Relaxed structures from a DFT study of these cases:
- a full inhibitor layer of C6H6 (bound by C6H6 → C6H6*) on bare Ru(0001)
- an inhibitor layer of C6H6 (bound by C6H6 → C6H6*) on bare Ru(0001)

They can include metastable forms and reference structures, such as a clean host or a free molecule. Learned potentials proposed many of the starting structures, and made any amorphous part.

A slab (C18H18Ru100), relaxed in r2SCAN+rVV10 with the first 50 atoms held:
136
Lattice="13.485 0 0 -6.7425 11.6784 0 0 0 25" pbc="T T F"
Ru 0 1.557 6
Ru 2.697 1.557 6
Ru 5.394 1.557 6
Ru 8.091 1.557 6
Ru 10.788 1.557 6
Ru -1.349 3.893 6
Ru 1.348 3.893 6
Ru 4.045 3.893 6
Ru 6.742 3.893 6
Ru 9.439 3.893 6
Ru -2.697 6.229 6
Ru 0 6.229 6
Ru 2.697 6.229 6
Ru 5.394 6.229 6
Ru 8.091 6.229 6
Ru -4.046 8.564 6
Ru -1.349 8.564 6
Ru 1.348 8.564 6
Ru 4.045 8.564 6
Ru 6.742 8.564 6
Ru -5.394 10.9 6
Ru -2.697 10.9 6
Ru 0 10.9 6
Ru 2.697 10.9 6
Ru 5.394 10.9 6
Ru 1.348 0.779 8.126
Ru 4.045 0.779 8.126
Ru 6.742 0.779 8.126
Ru 9.439 0.779 8.126
Ru 12.136 0.779 8.126
Ru 0 3.114 8.126
Ru 2.697 3.114 8.126
Ru 5.394 3.114 8.126
Ru 8.091 3.114 8.126
Ru 10.788 3.114 8.126
Ru -1.349 5.45 8.126
Ru 1.348 5.45 8.126
Ru 4.045 5.45 8.126
Ru 6.742 5.45 8.126
Ru 9.439 5.45 8.126
Ru -2.697 7.786 8.126
Ru 0 7.786 8.126
Ru 2.697 7.786 8.126
Ru 5.394 7.786 8.126
Ru 8.091 7.786 8.126
Ru -4.046 10.121 8.126
Ru -1.349 10.121 8.126
Ru 1.348 10.121 8.126
Ru 4.045 10.121 8.126
Ru 6.742 10.121 8.126
Ru 2.696 1.557 10.243
Ru 10.791 1.556 10.242
Ru -1.35 3.894 10.224
Ru 0.005 6.226 10.243
Ru -1.352 8.561 10.242
Ru 1.347 8.568 10.242
Ru 4.046 8.564 10.224
Ru 6.744 8.568 10.242
Ru -2.697 10.901 10.224
Ru -0.004 1.558 10.267
Ru 5.398 1.553 10.254
Ru 8.092 1.559 10.254
Ru 1.348 3.899 10.256
Ru 4.048 3.892 10.254
Ru 6.743 3.892 10.26
Ru 9.442 3.896 10.254
Ru -2.697 6.223 10.266
Ru 2.706 6.229 10.266
Ru 5.391 6.227 10.254
Ru 8.089 6.229 10.254
Ru -4.036 8.562 10.258
Ru -5.391 10.902 10.269
Ru -0.004 10.905 10.264
Ru 2.695 10.896 10.259
Ru 5.398 10.893 10.267
Ru 1.335 0.77 12.305
Ru 4.048 0.818 12.345
Ru 6.799 0.803 12.318
Ru 9.396 0.788 12.284
Ru 12.156 0.77 12.304
Ru 0.039 3.098 12.342
Ru 2.73 3.145 12.283
Ru 8.054 3.103 12.297
Ru 10.755 3.091 12.347
Ru 5.404 3.153 12.298
Ru 1.364 5.448 12.305
Ru 4.047 5.388 12.319
Ru 6.778 5.42 12.298
Ru -1.341 5.486 12.342
Ru 9.388 5.482 12.317
Ru 8.105 7.741 12.283
Ru -2.699 7.773 12.307
Ru 0.002 7.785 12.272
Ru 2.664 7.769 12.338
Ru 5.433 7.762 12.346
Ru -4.076 10.094 12.348
Ru -1.316 10.1 12.34
Ru 1.343 10.13 12.304
Ru 6.744 10.139 12.307
Ru 4.043 10.159 12.348
C -1.355 2.445 14.41
C -2.585 4.586 14.419
C -0.112 4.58 14.409
C 4.084 7.157 14.408
C 2.83 9.289 14.412
C 5.298 9.307 14.414
C -2.721 9.477 14.408
C -3.957 11.615 14.412
C -1.487 11.619 14.419
C 4.021 0.671 14.485
C -0.098 3.144 14.48
C 10.88 3.152 14.487
C -1.347 5.318 14.478
C 2.822 7.849 14.472
C 5.329 7.87 14.483
C 4.057 10.03 14.489
C -3.973 10.178 14.486
C -1.465 10.182 14.475
H 1.867 0.46 14.688
H 6.17 0.473 14.691
H 12.133 1.387 14.685
H 0.807 5.099 14.689
H 9.984 5.115 14.691
H 4.095 6.099 14.681
H -2.725 8.42 14.688
H 1.914 9.815 14.691
H 6.207 9.848 14.69
H 4.023 1.676 14.89
H 0.766 2.648 14.908
H 10.007 2.654 14.893
H -1.341 6.311 14.913
H 1.968 7.348 14.912
H 6.2 7.374 14.897
H -4.833 9.673 14.911
H -0.607 9.684 14.913
H 4.043 11.031 14.906
